Relaxed structures: Im-3m Na(100) on I41/amd Sn(110)

6 cells of Na(100) on 8 of Sn(110), with [001] along [1-10]; the film is strained by +1.5% and −1.4% in the plane and +0.1% along its normal. The learned potential PET-MAD placed the film on the substrate, for up to three pairs of terminations. DFT then relaxed up to 6 Å on each side of the interface, with the rest of the substrate held and the rest of the film rigid, and the same atoms of each slab alone.

The interface (Na36Sn48), relaxed in r2SCAN+rVV10:
84
Lattice="0 8.254 0 -12.7411 0 0 0 0 35.84" pbc="T T F"
Sn -11.144 0.005 6.776
Sn -7.958 0.005 6.776
Sn -4.773 0.005 6.776
Sn -1.588 0.005 6.776
Sn -12.736 4.132 6.776
Sn -9.551 4.132 6.776
Sn -6.366 4.132 6.776
Sn -3.18 4.132 6.776
Sn -11.934 2.068 8.763
Sn -8.748 2.068 8.763
Sn -5.563 2.068 8.763
Sn -2.378 2.068 8.763
Sn -10.341 6.195 8.763
Sn -7.156 6.195 8.763
Sn -3.97 6.195 8.763
Sn -0.785 6.195 8.763
Sn -12.731 0.005 10.897
Sn -9.546 0.005 10.897
Sn -6.36 0.005 10.897
Sn -3.175 0.005 10.897
Sn -11.138 4.132 10.897
Sn -7.953 4.132 10.897
Sn -4.768 4.132 10.897
Sn -1.582 4.132 10.897
Sn -0.539 2.173 12.823
Sn -11.644 6.333 12.763
Sn -10.165 2.129 12.909
Sn -3.905 2.131 12.9
Sn -2.227 6.234 12.885
Sn -8.572 6.261 12.945
Sn -5.292 6.306 12.922
Sn -6.961 2.114 12.978
Sn -2.02 0.536 14.937
Sn -9.662 4.343 15.029
Sn -7.927 0.037 15.063
Sn -6.365 4.372 15.14
Sn -3.2 4.29 15.235
Sn -12.72 3.451 15.442
Sn -10.848 0.503 15.547
Sn -0.179 6.434 15.455
Sn -4.89 7.984 15.527
Sn -8.293 2.409 16.823
Sn -5.268 2.281 17.021
Sn -10.319 6.235 17.222
Sn -2.82 6.525 17.18
Sn -2.199 2.361 17.315
Sn -7.12 6.39 17.275
Sn -11.117 2.45 17.801
Na -0.253 8.229 18.286
Na -0.349 4.753 18.505
Na -4.743 4.675 18.791
Na -4.805 8.207 18.916
Na -8.934 0.232 18.96
Na -8.897 4.357 19.218
Na -6.596 2.321 20.604
Na -2.447 2.341 20.554
Na -2.422 6.511 20.743
Na -11.095 6.503 20.879
Na -11.271 2.294 20.956
Na -6.85 6.472 20.988
Na -4.606 0.316 22.894
Na -8.896 0.372 22.919
Na -4.605 4.401 22.869
Na -0.495 0.276 22.995
Na -8.913 4.344 22.96
Na -0.48 4.433 22.955
Na -11.037 2.359 25.012
Na -6.79 2.359 25.012
Na -2.543 2.359 25.012
Na -11.037 6.486 25.012
Na -6.79 6.486 25.012
Na -2.543 6.486 25.012
Na -8.913 0.298 27.073
Na -4.666 0.298 27.073
Na -0.419 0.298 27.073
Na -8.913 4.425 27.073
Na -4.666 4.425 27.073
Na -0.419 4.425 27.073
Na -11.033 2.364 29.225
Na -6.785 2.364 29.225
Na -2.538 2.364 29.225
Na -11.033 6.491 29.225
Na -6.785 6.491 29.225
Na -2.538 6.491 29.225

The strained slab of Im-3m Na(100) alone (Na36), relaxed in r2SCAN+rVV10:
36
Lattice="0 8.254 0 -12.7411 0 0 0 0 24" pbc="T T F"
Na -8.912 0.302 6.659
Na -4.666 0.306 6.66
Na -0.422 0.307 6.655
Na -8.911 4.43 6.657
Na -4.669 4.431 6.66
Na -0.424 4.435 6.654
Na -11.039 2.368 8.877
Na -6.794 2.365 8.883
Na -2.541 2.369 8.881
Na -11.041 6.491 8.877
Na -6.791 6.492 8.883
Na -2.543 6.494 8.881
Na -8.918 0.3 10.997
Na -4.667 0.303 10.998
Na -0.419 0.303 10.998
Na -8.917 4.43 10.999
Na -4.668 4.428 10.998
Na -0.419 4.429 11
Na -11.037 2.365 13.04
Na -6.79 2.365 13.04
Na -2.543 2.365 13.04
Na -11.037 6.492 13.04
Na -6.79 6.492 13.04
Na -2.543 6.492 13.04
Na -8.913 0.303 15.101
Na -4.666 0.303 15.101
Na -0.419 0.303 15.101
Na -8.913 4.43 15.101
Na -4.666 4.43 15.101
Na -0.419 4.43 15.101
Na -11.032 2.369 17.253
Na -6.785 2.369 17.253
Na -2.538 2.369 17.253
Na -11.032 6.496 17.253
Na -6.785 6.496 17.253
Na -2.538 6.496 17.253
